Relaxed structures: amorphous SiO2/HfO2 with an oxide layer of 75% Sn and 25% Dy

Each slab has the added oxide between SiO2 below and HfO2 above. Learned potentials melted, quenched and relaxed it. DFT then relaxed only its middle, for up to 12 steps.

A slab (Dy2Hf24O111Si24Sn6), relaxed in r2SCAN:
167
Lattice="10.5 0 0 0 10.5 0 0 0 30" pbc="T T F"
O 3.003 5.303 5.485
O 2.218 7.992 5.519
O 0.328 6.162 5.718
O 0.389 10.054 5.755
O 3.007 0.001 6.048
O 3.948 2.685 6.039
Si 1.937 6.441 6.023
O 8.006 0.011 6.176
O 9.13 8.247 6.244
Si 4.059 4.326 6.331
O 5.602 4.932 6.265
Si 1.809 9.397 6.281
O 8.254 5.712 6.483
Si 9.46 9.825 6.539
Si 9.542 6.713 6.596
Si 3.913 1.186 6.758
O 5.473 0.71 6.914
Si 6.841 5.403 7.263
Si 6.946 0.243 7.42
O 2.064 6.485 7.648
O 3.537 4.511 7.812
O 1.465 8.93 7.843
O 9.767 10.467 8.029
O 6.519 6.773 8.086
O 10.076 6.903 8.123
O 3.166 1.264 8.203
O 7.048 4.171 8.318
O 6.835 9.361 8.29
O 7.665 1.368 8.371
Si 1.074 7.456 8.484
Si 9.141 1.09 9.045
Si 6.793 7.977 9.145
O 5.316 2.403 9.207
Si 2.77 4.595 9.244
O 10.055 2.446 9.281
O 1.151 4.587 9.288
Si 3.852 1.826 9.566
Si 6.365 3.548 9.636
O 8.131 7.844 10.034
O 3.099 3.209 10.075
O 3.397 5.87 10.052
O 1.262 7.698 10.091
O 5.507 7.659 10.134
Si 0.076 3.704 10.192
O 5.779 4.924 10.338
O 9.014 0.41 10.508
O 9.39 4.756 10.579
Si 4.859 6.233 10.642
O 3.607 0.808 10.747
O 7.319 2.908 10.763
O 0.737 3.051 11.49
Si 8.46 7.686 11.608
Si 0.834 8.037 11.62
O 9.971 7.2 11.899
O 0.407 9.637 11.856
Si 9.395 10.329 11.942
Sn 8.076 4.271 11.956
Dy 2.382 1.906 12.075
O 7.52 6.515 12.232
O 4.838 6.356 12.267
O 8.325 9.148 12.296
O 1.952 7.615 12.736
O 3.98 2.906 13.026
O 9.31 0.945 13.112
Si 6.154 6.046 13.175
O 9.303 3.677 13.34
O 6.583 4.491 13.252
Si 9.369 2.276 14.067
O 2.706 1.213 14.389
Si 4.185 2.13 14.39
O 5.424 1.103 14.509
O 6.098 6.817 14.527
Sn 2.134 7.239 14.648
O 0.32 2.221 14.805
O 8.079 2.184 15.098
O 8.01 9.218 15.272
Si 1.403 1.153 15.389
O 0.802 10.177 15.423
O 0.361 7.509 15.484
O 3.263 8.599 15.489
Hf 6.956 0.45 15.624
O 4.111 3.132 15.689
O 2.06 5.506 15.665
Dy 6.974 7.464 16.327
O 9.04 4.688 16.355
Sn 9.803 9.253 16.353
Sn 2.597 3.781 16.721
O 5.628 9.569 16.651
O 1.892 1.772 16.828
Hf 7.546 3.463 16.808
Si 4.231 8.657 16.785
O 8.794 0.44 16.926
Sn 10.359 6.04 16.86
O 4.832 7.187 17.034
O 6.253 1.623 17.128
O 9.031 7.554 17.151
O 6.438 4.965 17.342
O 0.993 4.515 17.799
O 3.59 9.53 18.058
O 0.211 9.749 18.302
O 3.565 4.346 18.439
O 8.077 2.675 18.536
Hf 5.372 0.388 18.56
O 0.598 6.931 18.57
O 3.705 1.606 18.747
O 6.897 7.398 18.656
Hf 5.47 6.016 18.814
Hf 1.884 0.588 18.914
Hf 9.049 0.63 18.931
O 0.278 1.813 18.942
O 7.215 10.237 18.99
O 3.626 6.883 19.061
Hf 2.055 5.715 19.24
O 5.641 4.355 20.071
Hf 0.112 8.279 20.139
Hf 3.825 3.016 20.184
O 1.954 9.546 20.224
O 5.221 9.611 20.202
Sn 7.34 3.255 20.345
Hf 3.667 8.424 20.333
Hf 7.275 8.512 20.252
O 9.142 9.648 20.344
Hf 0.094 3.229 20.361
O 9.036 4.385 20.383
O 5.616 1.86 20.506
O 1.92 4.223 20.514
O 2.13 1.712 20.687
O 5.51 7.087 20.743
O 8.958 7.215 20.701
O 8.913 1.804 20.765
O 1.845 7.036 20.79
O 0.229 2.956 22.375
O 3.731 2.954 22.378
O 7.228 2.955 22.374
O 0.238 8.202 22.359
O 3.731 8.202 22.361
O 7.234 8.205 22.36
O 0.234 0.428 22.563
O 3.732 0.427 22.566
O 7.231 0.429 22.569
O 0.233 5.674 22.559
O 3.734 5.672 22.561
O 7.233 5.675 22.553
Hf 1.984 6.79 22.841
Hf 5.483 6.791 22.84
Hf 8.983 6.793 22.839
Hf 1.983 1.543 22.857
Hf 5.482 1.544 22.861
Hf 8.983 1.544 22.858
Hf 0.234 9.451 23.947
Hf 3.732 9.451 23.949
Hf 0.231 4.208 23.957
Hf 3.733 4.207 23.959
Hf 7.232 4.21 23.955
Hf 7.233 9.453 23.951
O 1.978 2.909 24.332
O 5.484 2.912 24.335
O 8.98 2.914 24.331
O 1.982 8.153 24.317
O 5.486 8.159 24.312
O 8.985 8.16 24.312
O 1.983 0.096 24.379
O 5.479 0.099 24.384
O 8.986 0.1 24.379
O 1.983 5.352 24.375
O 5.484 5.356 24.375
O 8.98 5.358 24.373

A slab (Dy2Hf24O111Si24Sn6), relaxed in r2SCAN:
167
Lattice="10.5 0 0 0 10.5 0 0 0 29" pbc="T T F"
O 0.218 3.483 5.246
O 7.656 1.917 5.32
O 2.867 2.865 5.284
O 5.545 3.432 5.251
O 0.972 0.906 5.383
O 0.403 8.743 5.44
O 8.999 10.304 5.439
O 10.279 6.094 5.557
O 8.203 4.44 5.655
Si 1.363 2.436 5.773
Si 7.058 3.302 5.868
Si 9.795 4.607 6.007
O 2.228 7.192 5.969
Si 0.024 10.211 5.961
Si 4.264 2.882 6.13
Si 7.805 0.562 6.184
Si 0.621 7.326 6.18
O 6.435 10.212 6.18
O 4.045 9.175 6.43
O 4.459 1.349 6.659
Si 3.308 7.849 6.978
Si 5.028 10.358 6.963
O 4.31 6.599 7.268
O 1.403 2.57 7.395
O 6.815 3.069 7.439
O 4.238 3.925 7.388
O 10.083 4.404 7.618
O 0.079 10.281 7.598
O 8.265 0.832 7.73
O 2.075 5.135 7.8
O 0.199 7.421 7.764
Si 3.682 5.298 8.021
Si 1.043 3.939 8.194
O 2.537 8.238 8.367
O 5.268 10.115 8.542
Si 9.358 0.05 8.651
Si 7.151 3.62 8.935
Si 1.14 7.764 9.024
O 7.619 5.186 9.115
O 8.653 9.161 9.155
O 3.826 5.706 9.575
O 8.321 2.816 9.713
O 1.105 3.567 9.719
O 5.744 3.565 9.765
O 1.182 6.404 9.898
O 9.837 0.852 9.951
O 0.708 8.881 10.104
Si 5.208 9.73 10.144
O 4.656 8.183 10.348
Si 8.025 5.624 10.645
Si 8.052 8.789 10.624
Si 4.148 6.701 10.827
O 7.689 7.205 10.775
O 6.702 9.663 10.783
Si 9.135 1.998 10.854
O 4.413 0.421 10.962
O 9.568 5.387 10.994
Si 1.278 3.264 11.277
Si 5.667 4.146 11.29
Si 0.533 5.978 11.303
O 2.51 2.279 11.495
O 7.237 4.543 11.641
O 5.085 5.632 11.626
O 10.356 2.652 11.717
Si 0.294 8.855 11.686
O 9.188 9.174 11.737
O 2.966 6.997 11.896
O 8.149 1.536 12.028
Si 3.925 1.618 11.984
O 1.382 4.747 11.986
O 4.894 2.953 12.062
O 0.388 7.293 12.246
O 1.274 9.843 12.473
O 3.605 0.977 13.463
Sn 7.911 2.462 13.744
Sn 2.809 6.667 13.827
O 6.171 1.754 13.986
O 8.727 4.209 14.071
O 4.126 8.382 14.054
Sn 2.446 9.955 14.092
O 4.128 5.497 14.697
O 1.352 5.69 14.717
O 1.72 8.151 14.665
Hf 10.226 4.8 15.197
O 0.596 10.27 15.165
O 0.706 3.076 15.338
O 9.334 6.79 15.402
O 8.61 1.784 15.505
Dy 5.234 1.436 15.797
Sn 4.99 8.696 15.802
O 6.266 7.078 15.921
O 3.47 10.281 15.872
Sn 0.003 1.425 16.027
Hf 0.19 8.287 15.99
O 6.212 3.571 16.068
Hf 5.335 5.272 16.145
O 6.341 10.021 16.211
O 8.909 9.115 16.595
Hf 8.132 7.061 17.029
O 9.621 4.677 17.23
O 1.366 1.255 17.546
Dy 7.914 3.207 17.515
O 6.667 1.449 17.648
O 1.373 8.835 17.569
O 4.253 8.598 17.708
O 9.335 1.357 17.842
O 4.197 4.998 17.785
O 10.062 7.22 17.775
O 4.062 1.44 17.878
O 7.013 5.484 17.941
Hf 7.805 10.262 17.853
Hf 2.802 10.312 18.022
O 7.109 8.254 18.334
O 1.325 3.564 19.065
Hf 2.772 4.832 19.224
Hf 10.241 5.124 19.159
Hf 0.283 1.543 19.267
Hf 5.425 1.54 19.289
Hf 0.237 8.468 19.311
O 6.629 3.241 19.395
Sn 5.712 4.955 19.41
O 1.468 6.303 19.35
Hf 5.413 8.612 19.359
O 6.549 10.333 19.52
O 9.353 9.961 19.573
O 1.418 10.314 19.623
O 9.411 3.284 19.763
O 4.529 6.609 19.818
O 4.069 10.165 19.797
O 4.107 3.412 19.898
O 9.309 6.724 19.941
O 0.116 1.468 21.466
O 5.365 1.467 21.465
O 0.118 4.969 21.468
O 5.368 4.969 21.467
O 0.117 8.468 21.466
O 5.367 8.467 21.467
O 2.838 1.466 21.661
O 8.089 1.466 21.66
O 2.838 4.964 21.662
O 8.089 4.965 21.662
O 2.839 8.463 21.662
O 8.089 8.465 21.662
Hf 3.952 3.215 21.95
Hf 3.952 10.215 21.949
Hf 9.203 10.215 21.949
Hf 9.204 3.214 21.95
Hf 3.954 6.715 21.951
Hf 9.203 6.716 21.95
Hf 1.367 1.464 23.05
Hf 6.616 1.464 23.05
Hf 1.367 4.963 23.052
Hf 6.617 4.963 23.052
Hf 1.367 8.462 23.052
Hf 6.617 8.463 23.05
O 0.07 3.217 23.424
O 5.321 3.217 23.422
O 0.07 6.719 23.426
O 5.32 6.718 23.425
O 0.071 10.217 23.423
O 5.32 10.219 23.423
O 2.513 3.213 23.476
O 7.763 3.213 23.474
O 2.512 6.711 23.474
O 7.761 6.713 23.474
O 2.512 10.213 23.472
O 7.762 10.213 23.473

A slab (Dy2Hf24O111Si24Sn6), relaxed in r2SCAN:
167
Lattice="10.5 0 0 0 10.5 0 0 0 29" pbc="T T F"
O 1.528 5.65 5.132
O 10.086 7.745 5.231
O 2.357 2.89 5.333
O 7.409 8.107 5.319
O 4.692 8.739 5.272
O 2.846 0.21 5.38
O 0.362 1.265 5.407
O 3.949 4.829 5.757
Si 0.961 7.053 5.813
O 2.122 8.178 5.752
O 8.904 10.155 5.801
Si 1.901 1.433 5.895
Si 2.369 4.428 5.886
O 8.444 2.309 6.032
O 6.804 4.389 6.045
Si 8.849 8.543 5.952
Si 3.306 9.261 5.979
Si 5.981 8.136 6.083
Si 9.491 1.085 6.252
Si 5.364 5.053 6.526
O 5.612 6.641 6.566
Si 8.04 3.655 6.856
O 9.398 4.539 7.108
O 1.598 4.3 7.342
O 0.579 6.617 7.33
O 6.166 9.104 7.391
O 1.927 1.31 7.528
O 8.875 8.168 7.526
O 3.611 9.394 7.579
O 9.86 1.13 7.84
Si 0.256 5.11 7.846
O 5.057 4.369 7.957
O 7.438 3.297 8.333
Si 4.966 9.235 8.47
Si 0.757 1.27 8.644
Si 9.247 7.236 8.865
Si 6.066 3.776 9.094
O 10.091 5.765 9.188
O 7.764 6.822 9.356
O 0.966 10.373 9.446
O 5.335 10.493 9.419
O 4.62 8.047 9.54
O 0.637 2.441 9.742
O 5.498 2.482 9.829
O 1.985 7.957 9.909
O 9.884 8.293 9.907
O 6.207 4.931 10.214
Si 0.772 8.987 10.261
Si 5.741 1.069 10.559
Si 3.423 8.209 10.625
Si 7.305 6.01 10.676
O 7.251 0.758 11.065
O 3.334 9.759 11.179
Si 0.371 2.08 11.323
O 8.539 5.156 11.265
O 9.692 1.009 11.596
O 6.751 7.071 11.754
O 4.911 1.223 11.947
O 1.736 1.4 11.891
O 3.637 7.284 11.902
O 0.906 9.371 11.857
O 0.018 3.499 11.987
Si 8.346 0.298 12.17
Si 2.165 10.351 12.182
O 8.295 9.175 12.32
Si 9.51 4.69 12.442
O 2.782 5.067 12.817
Si 7.162 8.128 12.911
O 10.282 5.897 13.193
Si 3.252 6.561 13.292
O 5.906 9.063 13.347
Sn 4.756 0.126 13.528
O 8.173 0.888 13.691
O 8.586 4.159 13.694
O 2.84 10.281 13.662
Sn 2.466 3.824 14.248
O 4.625 6.454 14.175
O 2.142 7.266 14.227
O 7.641 7.295 14.22
O 4.115 2.726 14.324
O 1.038 2.632 14.543
Sn 9.056 6.051 14.798
Dy 9.513 2.671 15.036
O 5.515 0.65 15.277
Sn 7.499 0.448 15.597
O 7.352 2.45 15.618
Sn 5.475 2.948 15.676
O 10.098 7.373 15.793
O 2.537 5.057 15.861
O 9.535 4.591 16.129
O 6.002 4.874 16.131
Sn 4.877 6.711 16.082
Hf 1.497 6.944 16.086
O 9.34 0.115 16.198
O 5.881 8.321 16.56
O 3.217 7.867 16.805
O 4.671 2.949 17.543
O 7.219 0.638 17.678
O 0.93 8.332 17.753
O 1.065 0.34 17.928
O 0.734 3.093 17.856
O 4.521 5.747 17.917
O 0.919 5.759 17.879
O 4.352 0.031 17.974
O 7.938 3.226 18.035
Dy 2.64 4.249 18.006
Hf 9.806 9.576 17.961
O 7.888 5.768 18.086
O 8.029 8.64 18.103
Hf 9.65 4.357 18.232
Hf 2.599 9.547 18.203
Hf 6.157 9.476 18.153
Hf 6.29 4.405 18.286
Hf 4.441 1.556 19.435
Hf 0.876 1.735 19.412
Hf 7.851 1.721 19.439
O 2.748 2.658 19.503
Hf 0.929 6.95 19.502
Hf 8.004 7.116 19.505
O 5.989 8.013 19.535
O 9.536 0.303 19.612
Hf 4.354 6.812 19.613
O 2.757 8.071 19.584
O 6.066 2.814 19.669
O 9.806 8.117 19.68
O 9.636 2.824 19.768
O 2.668 0.187 19.947
O 2.669 5.512 19.928
O 9.728 5.586 19.919
O 6.17 0.243 19.956
O 6.079 5.501 19.984
O 0.901 1.394 21.591
O 4.402 1.392 21.593
O 7.904 1.395 21.592
O 0.904 6.642 21.591
O 4.403 6.643 21.588
O 7.902 6.645 21.59
O 0.907 4.116 21.787
O 4.405 4.116 21.788
O 7.905 4.118 21.786
O 0.909 9.367 21.789
O 4.405 9.366 21.788
O 7.905 9.368 21.787
Hf 2.656 5.231 22.075
Hf 6.155 5.231 22.074
Hf 9.656 5.231 22.073
Hf 2.658 10.481 22.078
Hf 6.155 10.482 22.077
Hf 9.657 10.481 22.075
Hf 0.905 2.644 23.176
Hf 4.405 2.646 23.177
Hf 7.906 2.646 23.176
Hf 0.906 7.894 23.175
Hf 4.405 7.893 23.175
Hf 7.904 7.895 23.175
O 9.655 1.349 23.548
O 2.653 1.353 23.547
O 6.155 1.353 23.547
O 2.657 6.602 23.545
O 6.153 6.602 23.545
O 9.654 6.599 23.545
O 2.656 3.794 23.605
O 6.156 3.793 23.602
O 9.655 3.79 23.598
O 2.656 9.043 23.607
O 6.155 9.042 23.603
O 9.656 9.039 23.598

A slab (Dy2Hf24O111Si24Sn6), relaxed in r2SCAN:
167
Lattice="10.5 0 0 0 10.5 0 0 0 29" pbc="T T F"
O 2.196 9.582 5.012
O 3.457 1.497 5.151
O 4.907 9.695 5.17
O 2.229 6.995 5.297
O 3.56 4.339 5.394
O 10.252 8.343 5.527
Si 3.481 10.419 5.582
Si 1.383 8.343 5.731
O 7.583 8.795 5.782
Si 3.714 2.834 6.081
Si 2.72 5.62 6.061
Si 6.082 9.27 6.247
O 10.402 2.577 6.292
O 9.355 0.16 6.367
O 1.267 4.969 6.381
Si 9.071 9.065 6.438
O 5.261 2.635 6.601
O 6.335 0.138 7.062
Si 9.438 1.567 7.148
Si 0.986 3.529 7.056
O 5.471 8.047 7.111
O 2.467 2.821 7.178
O 3.37 10.364 7.223
O 7.912 2.169 7.301
O 3.667 6.087 7.307
O 1.453 8.596 7.337
Si 6.341 1.71 7.417
O 9.073 8.654 8.027
Si 4.519 7.212 8.12
Si 2.511 9.425 8.241
O 0.241 3.894 8.429
O 10.253 1.353 8.542
O 9.43 6.233 8.767
O 3.45 8.221 8.831
O 5.845 1.569 9.002
Si 9.07 7.691 9.306
Si 0.081 5.201 9.381
O 5.377 6.736 9.388
O 1.761 10.37 9.366
O 5.771 9.402 9.726
Si 0.516 0.844 9.846
O 1.613 5.689 9.819
O 7.661 7.66 10.021
Si 5.692 0.456 10.195
Si 6.106 7.901 10.287
O 10.134 8.051 10.474
O 0.779 2.226 10.696
O 9.98 0.063 10.806
O 9.974 4.64 10.75
O 4.268 0.612 10.999
O 8.602 2.542 11.002
O 6.923 0.622 11.246
Si 2.35 6.008 11.245
Si 10.071 3.146 11.32
O 2.435 7.628 11.367
Si 9.902 9.181 11.631
O 3.83 5.418 11.666
O 5.816 7.738 11.863
Si 7.47 1.956 11.973
O 6.209 2.91 12.33
O 8.549 9.011 12.448
O 1.353 5.564 12.472
Si 3.846 0.418 12.559
O 0.688 9.171 12.627
Si 2.109 8.446 12.703
O 10.218 3.288 12.918
O 2.594 1.333 13.016
O 3.353 9.411 13.003
Hf 7.043 8.171 13.431
O 5.165 0.543 13.488
O 8.163 1.738 13.488
Sn 4.702 5.675 13.469
O 7.783 6.397 13.723
Si 1.744 5.831 14.026
O 2.127 7.468 14.035
Sn 5.614 2.352 14.171
Si 9.334 2.723 14.161
O 5.09 7.339 14.433
O 3.084 5.101 14.487
O 5.724 4.362 14.566
Hf 1.865 1.485 14.878
O 10.444 1.92 15.011
O 8.613 3.922 14.98
O 0.57 5.419 15.012
Sn 9.231 6.039 14.963
O 6.89 9.271 15.045
O 3.847 2.27 15.162
O 9.566 8.038 15.155
O 1.637 10.101 15.469
Dy 3.614 8.547 15.756
O 6.344 1.915 16.042
Sn 0.044 9.158 16.422
Dy 6.833 4.251 16.574
O 8.506 5.813 16.763
O 1.656 7.879 16.76
Hf 6.87 10.04 16.77
O 4.788 10.25 16.755
O 2.269 1.927 16.862
O 8.975 0.111 16.992
Hf 4.42 1.803 17.084
O 3.923 7.452 17.704
O 4.902 3.621 17.895
O 7.257 8.436 18.082
O 7.636 3.106 18.222
O 9.999 8.175 18.152
O 10.416 2.632 18.443
O 6.693 5.721 18.429
Sn 1.9 6.855 18.441
Hf 8.642 6.665 18.54
Hf 8.685 1.447 18.622
O 6.797 0.48 18.708
Hf 1.652 1.599 18.662
O 0.274 5.659 18.717
O 0.933 10.314 18.667
O 3.612 1.653 19.001
Sn 4.982 6.571 19.099
O 3.125 5.464 19.19
Hf 3.894 3.602 19.834
Hf 6.996 4.043 19.945
Hf 10.377 4.05 19.926
Hf 10.47 9.098 19.923
Hf 7.141 9.356 19.913
O 8.695 5.232 20.017
O 8.946 10.488 20.022
O 1.594 7.86 20.175
O 1.789 3.017 20.254
O 8.726 7.938 20.34
O 5.569 8.039 20.305
O 8.807 2.7 20.423
O 5.294 5.106 20.407
O 5.551 2.631 20.466
O 0.106 3.891 22.046
O 3.605 3.89 22.048
O 7.107 3.892 22.047
O 0.106 9.139 22.028
O 3.602 9.138 22.028
O 7.104 9.139 22.03
O 0.107 1.368 22.237
O 3.61 1.365 22.237
O 7.109 1.368 22.238
O 0.106 6.613 22.229
O 3.607 6.613 22.231
O 7.107 6.613 22.23
Hf 1.859 2.482 22.533
Hf 5.358 2.482 22.534
Hf 8.857 2.483 22.533
Hf 1.857 7.73 22.513
Hf 5.357 7.73 22.513
Hf 8.857 7.729 22.513
Hf 0.106 5.149 23.626
Hf 7.106 5.15 23.627
Hf 3.606 5.15 23.627
Hf 0.108 10.393 23.616
Hf 3.608 10.392 23.616
Hf 7.109 10.393 23.617
O 1.855 3.857 24.002
O 5.357 3.858 24.001
O 8.855 3.857 24.002
O 1.856 6.299 24.046
O 5.356 6.3 24.048
O 8.856 6.299 24.048
O 1.858 9.105 23.981
O 5.356 9.104 23.98
O 8.86 9.102 23.981
O 1.858 1.043 24.052
O 5.36 1.042 24.055
O 8.858 1.042 24.055

A slab (Dy2Hf24O111Si24Sn6), relaxed in r2SCAN:
167
Lattice="10.5 0 0 0 10.5 0 0 0 29" pbc="T T F"
O 2.8 1.732 5.031
O 3.78 4.45 5.124
O 2.109 9.531 5.263
O 5.702 6.305 5.379
O 2.849 6.98 5.456
Si 3.501 2.99 5.813
Si 4.111 5.93 5.775
O 8.087 7.658 5.849
Si 2.239 0.499 5.961
Si 1.842 8.138 6.105
O 0.204 7.961 6.161
O 4.866 2.257 6.303
O 8.111 5.045 6.252
Si 7.133 6.383 6.251
O 0.777 1.049 6.388
O 9.102 10.183 6.367
Si 9.228 8.556 6.619
O 8.94 2.442 6.676
Si 9.775 1.052 6.976
O 2.535 3.349 7.078
O 3.264 0.193 7.243
Si 8.142 3.76 7.277
O 4.159 5.885 7.399
O 6.579 3.515 7.555
O 2.259 8.384 7.674
Si 5.511 2.351 7.777
O 6.653 6.576 7.793
O 4.837 8.443 7.807
Si 3.508 9.333 8.137
Si 5.133 6.892 8.242
O 8.918 8.432 8.209
O 6.283 1.079 8.423
O 9.939 0.973 8.595
Si 2.794 3.078 8.647
O 4.367 2.756 8.846
O 8.663 4.085 8.788
O 1.864 1.884 9.169
O 2.368 4.421 9.46
O 3.607 9.718 9.666
Si 0.502 1.28 9.772
O 4.88 6.553 9.769
Si 8.608 8.651 9.784
Si 6.905 0.825 9.919
O 8.048 10.185 9.958
Si 7.898 3.772 10.216
O 7.591 2.203 10.391
O 6.442 4.476 10.419
O 7.358 7.821 10.415
O 9.912 8.125 10.582
O 0.913 10.449 10.571
O 5.628 0.484 10.868
O 10.344 2.246 10.865
Si 2.288 5.075 10.948
Si 5.309 5.53 10.945
O 1.555 6.527 10.973
Si 4.408 9.935 11.053
O 8.946 4.254 11.427
O 3.857 5.018 11.489
O 5.041 8.574 11.614
Si 0.36 7.412 11.722
O 1.296 4.15 11.849
Si 6.526 7.97 11.818
Si 10.356 3.423 11.951
O 6.186 6.359 12.046
Si 1.575 10.156 12.005
O 3.2 10.348 12.028
O 1.16 8.662 12.433
O 7.316 9.044 12.748
O 10.016 6.615 12.821
O 1.265 0.747 13.181
O 9.077 0.458 13.335
O 10.079 3.14 13.513
Dy 8.275 5.325 13.5
Si 7.835 10.113 13.87
O 3.749 1.747 14.195
O 7.037 6.84 14.175
O 7.167 3.741 14.311
O 6.662 0.508 14.515
Sn 10.315 1.389 14.611
Sn 2.653 0.269 14.714
O 3.366 5.459 14.75
O 3.33 8.945 14.691
O 8.42 9.187 15.157
O 0.659 9.997 15.307
Sn 6.993 2.261 15.497
Dy 3.364 3.403 15.459
Hf 3.361 7.172 15.577
O 1.512 1.85 15.786
Sn 7.117 7.727 15.829
Sn 10.303 8.32 15.81
O 8.879 1.708 16.004
O 8.936 6.864 16.225
O 1.42 7.174 16.174
O 5.195 2.369 16.314
O 5.249 7.233 16.295
O 7.338 3.188 17.614
O 3.123 3.151 17.697
O 7.106 8.375 17.762
O 3.406 0.531 17.9
O 10.457 3.04 17.921
O 3.4 5.813 17.876
O 3.364 8.249 17.882
O 10.354 8.36 17.86
O 10.442 0.51 17.994
O 6.881 0.633 17.977
O 6.932 5.889 18.079
Sn 5.102 1.66 18.159
Hf 1.599 1.81 18.171
Hf 8.779 1.827 18.188
O 10.448 5.816 18.193
Hf 1.644 7.024 18.323
Hf 5.133 7.008 18.349
Hf 8.725 6.957 18.405
O 5.192 3.223 19.393
Hf 6.989 4.306 19.366
Hf 3.379 4.354 19.397
Hf 3.388 9.63 19.439
Hf 6.965 9.681 19.445
Hf 10.446 4.298 19.517
Hf 10.408 9.677 19.49
O 5.229 8.508 19.648
O 1.62 8.466 19.725
O 1.698 3.157 19.755
O 8.682 3.162 19.757
O 8.67 8.452 19.769
O 1.696 0.479 19.876
O 5.131 0.474 19.899
O 8.667 0.478 19.884
O 1.766 5.701 19.925
O 5.102 5.67 19.91
O 8.654 5.654 19.964
O 3.423 4.552 21.588
O 6.923 4.551 21.59
O 10.423 4.553 21.592
O 3.424 9.801 21.589
O 6.923 9.801 21.59
O 10.422 9.803 21.588
O 3.423 1.828 21.785
O 6.924 1.829 21.787
O 10.423 1.829 21.786
O 3.423 7.079 21.787
O 6.925 7.078 21.786
O 10.425 7.08 21.783
Hf 1.672 0.716 22.071
Hf 5.173 0.716 22.073
Hf 8.672 0.717 22.073
Hf 1.673 5.966 22.074
Hf 5.173 5.966 22.074
Hf 8.674 5.966 22.074
Hf 3.424 3.302 23.172
Hf 6.923 3.303 23.174
Hf 10.424 3.302 23.174
Hf 3.424 8.552 23.174
Hf 6.925 8.551 23.173
Hf 10.424 8.551 23.172
O 1.676 4.596 23.546
O 5.169 4.597 23.547
O 8.67 4.598 23.548
O 1.672 9.847 23.544
O 5.173 9.846 23.547
O 8.672 9.846 23.546
O 1.672 2.155 23.597
O 5.173 2.156 23.598
O 8.674 2.158 23.599
O 1.672 7.406 23.599
O 5.174 7.406 23.598
O 8.676 7.405 23.599
